Relaxed structures: amorphous Si66Al34 oxynitride with 35% N

A learned potential made each cell by melting and quenching, and DFT then relaxed it at 0 K.

A cell of the glass, with its volume free (Al13N21O40Si26), relaxed in r2SCAN+rVV10:
100
Lattice="10.6444 0 0 0 10.6444 0 0 0 10.6444" pbc="T T T"
N 6.151 7.431 0.059
N 0.733 5.294 0.219
Si 7.753 0.197 0.408
O 9.059 9.832 0.626
O 4.936 1.676 0.71
O 6.609 4.011 0.746
N 6.375 9.842 0.674
O 2.9 0.066 0.931
Al 8.504 3.539 0.933
Si 3.347 1.617 1.021
O 10.44 2.89 1.01
N 7.725 1.719 1.202
Si 6.233 2.438 1.34
O 4.03 4.504 1.251
Si 6.436 8.34 1.521
Al 10.581 5.674 1.827
Si 9.357 8.838 1.926
N 8.842 5.068 1.983
N 10.534 7.562 2.128
N 7.921 7.918 2.222
O 3.269 2.378 2.515
Si 0.24 2.916 2.599
Si 4.274 3.755 2.703
O 5.741 2.969 2.792
O 0.845 4.355 2.805
O 5.305 8.374 2.78
O 1.094 1.524 2.914
Si 8.12 6.309 2.851
O 2.09 8.755 3.058
O 9.618 9.962 3.063
O 9.53 2.374 3.304
O 6.594 6.064 3.451
Si 0.9 7.806 3.466
Al 3.732 9.071 3.456
O 3.631 0.147 3.813
Al 10.321 0.636 3.845
Si 2.431 1.204 4.057
N 4.376 4.656 4.075
O 1.229 6.415 4.214
O 8.985 6.542 4.273
Al 5.642 7.345 4.454
Al 6.188 4.66 4.603
O 3.832 7.625 4.607
O 1.227 0.196 4.786
Al 9 2.908 4.923
O 0.047 8.503 4.881
O 7.533 3.695 5.025
N 2.517 2.57 5.056
O 9.502 1.209 5.358
O 10.576 3.749 5.355
Si 9.383 7.584 5.428
Al 3.537 4.036 5.505
Al 0.581 5.447 5.478
O 6.1 6.064 5.809
N 5.533 8.684 5.902
Al 1.094 9.578 6.019
Si 1.312 3.052 6.137
O 8.158 8.262 6.144
Si 3.941 8.092 6.221
N 1.982 4.688 6.54
O 10.197 6.609 6.453
O 2.612 8.961 6.502
N 4.798 4.074 6.844
Si 10.1 0.97 6.901
Si 6.866 9.022 6.863
O 7.403 10.547 6.878
N 0.882 1.821 7.143
O 10.427 10.047 7.067
Si 5.364 5.636 7.238
N 3.92 6.68 7.23
O 6.136 1.913 7.702
N 8.93 1.895 7.735
O 9.885 4.572 7.787
Si 2.581 5.75 7.834
Si 7.457 1.07 7.985
O 3.438 2.024 8
Si 4.822 2.803 7.965
Al 10.063 6.23 8.227
O 1.207 6.635 8.386
N 6.627 8.516 8.49
Si 9.455 3.271 8.602
N 6.467 5.616 8.608
Al 1.89 1.642 8.691
O 8.792 6.922 9.193
O 1.836 0.008 9.267
O 0.324 2.887 9.311
Si 7.161 7.064 9.277
N 3.037 5.307 9.412
O 7.56 0.467 9.458
N 5.12 3.49 9.494
O 4.239 9.49 9.594
N 8.279 3.678 9.716
Si 6.662 4.23 9.687
Si 5.745 8.986 9.909
Al 1.829 6.574 10.138
Si 2.723 9.713 10.219
Si 3.753 4.098 10.317
N 2.507 2.762 10.578
Si 0.938 3.639 10.637
O 2.173 8.23 10.555

A cell of the glass, with its volume free (Al13N21O40Si26), relaxed in r2SCAN+rVV10:
100
Lattice="10.7808 0 0 0 10.7808 0 0 0 10.7808" pbc="T T T"
O 9.19 6.372 0.015
Si 3.277 4.463 0.142
O 8.565 3.897 0.278
O 10.589 9.742 0.4
Si 8.037 5.42 0.567
O 8.045 10.343 0.948
N 6.315 1.324 1
Si 5.214 2.607 1.242
Si 2.275 2.918 1.545
Si 9.479 9.762 1.525
Si 2.186 8.786 1.639
N 3.696 1.879 1.794
N 2.833 4.552 1.798
N 3.677 7.831 1.808
O 9.232 8.22 1.911
Al 6.48 10.506 1.88
O 0.983 2.233 2.155
N 7.699 5.908 2.173
Al 3.547 6.037 2.45
O 1.178 7.725 2.417
O 6.764 8.602 2.386
N 2.09 10.341 2.358
N 5.661 3.66 2.573
Si 3.46 0.466 2.722
Si 8.045 7.54 2.725
O 9.922 10.686 2.741
Al 5.103 8.223 2.852
Al 0.662 0.715 2.951
Si 6.416 5.115 2.989
N 4.921 10.235 3.08
N 5.253 6.338 3.403
Si 1.519 7.266 3.944
O 2.737 6.126 4.06
O 3.134 1.054 4.265
Al 5.415 3.11 4.348
O 8.39 7.561 4.281
O 7.105 4.366 4.37
O 0.512 1.281 4.633
O 5.876 1.428 4.628
O 0.254 6.578 4.569
O 2.235 8.492 4.663
Si 5.377 10.658 4.746
Al 4.288 5.984 4.989
O 9.094 2.697 5.085
O 6.287 9.284 5.098
Si 8.26 4.022 5.416
Al 9.599 6.999 5.364
N 4.545 4.262 5.568
Si 10.368 1.915 5.737
Si 2.878 0.618 5.802
O 4.376 7.583 5.908
N 9.178 5.269 6.033
O 6.713 6.689 6.095
Si 5.957 8.087 6.238
Al 2.958 8.749 6.211
N 4.332 10.515 6.185
O 1.821 10.252 6.268
O 2.561 1.918 6.642
O 0.422 3.39 6.55
O 10.42 8.236 6.592
O 7.327 3.73 6.783
N 10.094 0.881 7.005
Al 0.196 10.028 6.969
O 7 1.039 7.081
Si 10.235 4.673 7.212
Si 4.425 4.061 7.254
Al 7.088 5.631 7.428
O 0.549 5.789 7.523
O 2.12 7.929 7.531
O 5.042 2.551 7.624
Si 1.763 2.906 7.593
Al 5.821 10.637 7.554
Si 6.659 2.478 7.664
Si 0.629 7.393 7.746
N 6.081 8.834 7.711
O 2.856 4.067 7.861
N 5.473 5.101 8.157
O 8.39 6.408 8.289
O 9.559 3.964 8.509
Si 10.527 1.022 8.72
O 0.913 2.221 8.748
N 0.506 10.295 8.759
O 7.228 2.791 9.158
N 10.676 7.765 9.215
Si 6.479 8.935 9.348
O 6.484 10.629 9.351
Si 9.059 7.283 9.473
Si 8.802 3.089 9.666
O 7.994 8.498 9.739
N 9.275 1.479 9.819
Si 5.308 5.083 9.856
Si 0.694 9.137 9.965
N 3.839 5.934 10.267
O 5.32 8.446 10.331
Al 7.555 0.836 10.478
O 6.691 5.686 10.475
O 2.165 3.265 10.676
N 4.833 3.649 10.677
Al 3.749 7.719 10.664
N 2.166 8.7 10.692

A cell of the glass, with its volume free (Al13N21O38Si25), relaxed in r2SCAN+rVV10:
97
Lattice="10.3975 0 0 0 10.3975 0 0 0 10.3975" pbc="T T T"
O 0.978 9.845 0.028
O 9.277 2.722 0.17
N 4.18 0.251 0.334
N 6.67 8.783 0.383
N 6.542 1.886 0.485
Al 0.494 3.463 0.673
O 2.479 6.01 0.722
Al 7.681 0.072 0.827
Al 9.428 6.264 1.014
N 5.189 5.508 1.197
Si 5.125 1.216 1.326
O 0.169 7.519 1.268
Si 1.005 8.854 1.354
Al 7.969 2.653 1.482
O 2.592 8.717 1.677
O 10.156 4.819 1.801
Si 3.622 5.766 1.885
O 7.851 6.655 1.936
Si 7.289 8.188 1.862
O 8.549 9.233 1.899
O 1.081 2.412 1.989
O 8.583 1.165 2.114
O 4.192 2.158 2.236
O 6.146 0.35 2.276
Al 6.599 5.383 2.5
N 7.762 3.995 2.607
O 0.581 9.811 2.588
O 3.1 4.481 2.758
O 3.759 6.953 2.996
Al 9.354 10.339 3.112
Si 9.26 4.478 3.233
Si 3.197 8.458 3.181
Si 3.598 3.1 3.426
N 6.568 8.452 3.38
Si 0.847 2.311 3.592
O 4.222 9.676 3.552
Si 5.829 9.967 3.685
O 10.154 3.395 4.001
O 0.112 0.998 4.203
O 9.215 5.633 4.33
N 6.158 5.86 4.295
O 2.103 8.543 4.346
N 2.368 2.375 4.411
N 4.872 3.355 4.506
Al 0.971 9.824 4.461
O 9.647 9.218 4.606
Si 6.532 7.458 4.782
N 6.37 0.563 4.98
Si 5.424 4.768 5.349
Si 5.576 2.056 5.436
O 7.927 7.525 5.609
O 5.541 8.319 5.731
Si 2.76 1.826 6.045
Al 9.724 5.588 5.99
Si 9.221 8.412 5.971
O 1.887 0.289 6.085
N 4.331 1.199 6.25
O 6.423 3.563 6.204
N 0.047 7.231 6.33
Al 5.405 9.923 6.432
O 4.582 5.589 6.48
O 0.186 4.24 6.682
O 3.43 8.536 6.938
O 8.987 9.507 7.143
Si 2.395 9.673 7.301
N 2.37 2.826 7.413
O 8.435 5.445 7.411
Al 3.831 6.852 7.48
Al 7.357 4.058 7.672
Si 0.809 3.45 7.92
Si 0.746 7.376 7.861
O 1.035 9.083 7.925
O 10.357 2.049 8.278
N 2.165 6.575 8.294
N 5.614 9.668 8.324
N 7.65 2.37 8.353
O 7.262 7.475 8.453
O 2.979 0.127 8.57
Si 8.528 6.511 8.745
Al 9.728 9.377 8.731
N 4.796 2.059 8.809
Si 3.321 2.936 8.89
N 9.858 7.53 8.969
Si 4.601 0.373 9.089
Si 9.011 1.867 9.149
O 4.935 6.951 9.112
N 6.305 4.383 9.158
Si 6.119 8.293 9.25
N 3.658 4.558 9.341
Si 6.282 2.682 9.357
N 0.904 4.346 9.447
Si 2.204 5.448 9.577
O 8.84 0.271 9.691
Si 5.113 5.324 9.866
O 2.325 2.235 10.048
O 8.534 5.624 10.071
Al 2.381 0.519 10.348

A cell of the glass, with its volume free (Al13N21O40Si26), relaxed in r2SCAN+rVV10:
100
Lattice="10.4399 0 0 0 10.4399 0 0 0 10.4399" pbc="T T T"
O 5.891 9.02 0.038
N 3.264 8.481 0.148
O 0.496 8.978 0.102
N 3.104 4.664 0.307
O 8.989 6.695 0.426
O 4.582 2.1 0.489
N 1.585 1.837 0.587
O 7.28 1.802 0.847
Si 6.063 2.845 0.826
Si 1.842 5.741 0.776
Al 2.996 2.888 0.94
O 4.971 6.669 0.926
Si 1.786 8.624 0.948
Si 4.807 8.261 1.027
N 0.453 4.844 1.243
Si 8.059 0.435 1.268
O 9.519 0.794 1.755
N 1.679 7.154 1.843
Al 0.759 0.94 2.018
Al 8.492 6.71 2.043
O 1.862 9.868 2.006
N 5.929 3.792 2.279
O 7.102 10.219 2.401
O 3.161 3.105 2.64
O 8.787 4.759 2.574
N 4.65 8.951 2.607
O 6.952 6.269 2.68
Si 10.421 4.477 2.83
Si 7.169 4.729 3.12
N 9.53 7.737 3.158
O 0.145 2.949 3.339
Si 4.488 3.671 3.261
Si 0.737 7.205 3.316
Al 3.001 9.473 3.319
Si 6.049 9.542 3.444
O 0.458 0.574 3.896
O 3.141 0.601 3.995
N 0.698 5.584 4
O 4.165 5.016 4.117
O 1.555 8.44 4.172
O 6.935 8.399 4.166
O 4.997 2.577 4.41
Si 8.459 7.978 4.514
O 5.569 0.095 4.669
Si 0.125 1.989 4.694
N 7.305 4.25 4.73
Si 4.293 1.09 4.984
Al 0.333 9.59 4.997
O 9.074 1.832 5.319
O 8.384 6.579 5.308
N 9.131 9.054 5.58
O 1.242 2.398 5.71
Al 6.019 3.376 5.68
Si 3.814 5.356 5.685
Si 8.304 5.093 5.849
Si 0.822 5.394 5.769
N 4.419 6.912 6.047
O 3.509 9.751 6.26
O 3.797 1.782 6.351
N 9.875 4.537 6.377
N 2.354 4.759 6.351
O 0.682 6.853 6.442
O 6.655 2.064 6.544
O 5.009 4.567 6.548
O 0.956 10.237 6.455
Si 8.208 1.701 6.7
Si 3.887 8.271 6.807
Al 2.458 2.845 6.902
O 7.318 5.207 7.165
Si 8.624 9.203 7.204
O 8.479 0.341 7.434
Al 5.672 6.19 7.369
Si 2.219 10.043 7.354
O 8.702 2.739 7.826
O 7.136 8.807 7.829
N 2.327 8.352 7.905
Si 9.927 3.772 7.973
Al 0.671 7.43 8.085
N 4.798 8.363 8.232
N 9.732 8.6 8.338
N 1.058 3.173 8.433
O 3.571 3.205 8.441
O 2.321 0.747 8.5
O 5.594 0.579 8.749
O 3.646 6.129 8.798
Al 2.449 4.627 8.887
Al 7.37 4.748 8.942
Si 5.976 9.437 8.867
Al 4.933 2.198 9.038
O 6.176 6.083 9.053
Si 3.449 7.775 9.089
N 9.176 4.693 9.201
O 10.289 0.74 9.287
Si 1.172 1.66 9.409
N 1.088 6.144 9.565
Si 9.767 9.675 9.644
N 6.058 3.705 9.787
Al 4.882 5.403 10.165
Si 10.012 5.577 10.313
O 8.343 9.874 10.425
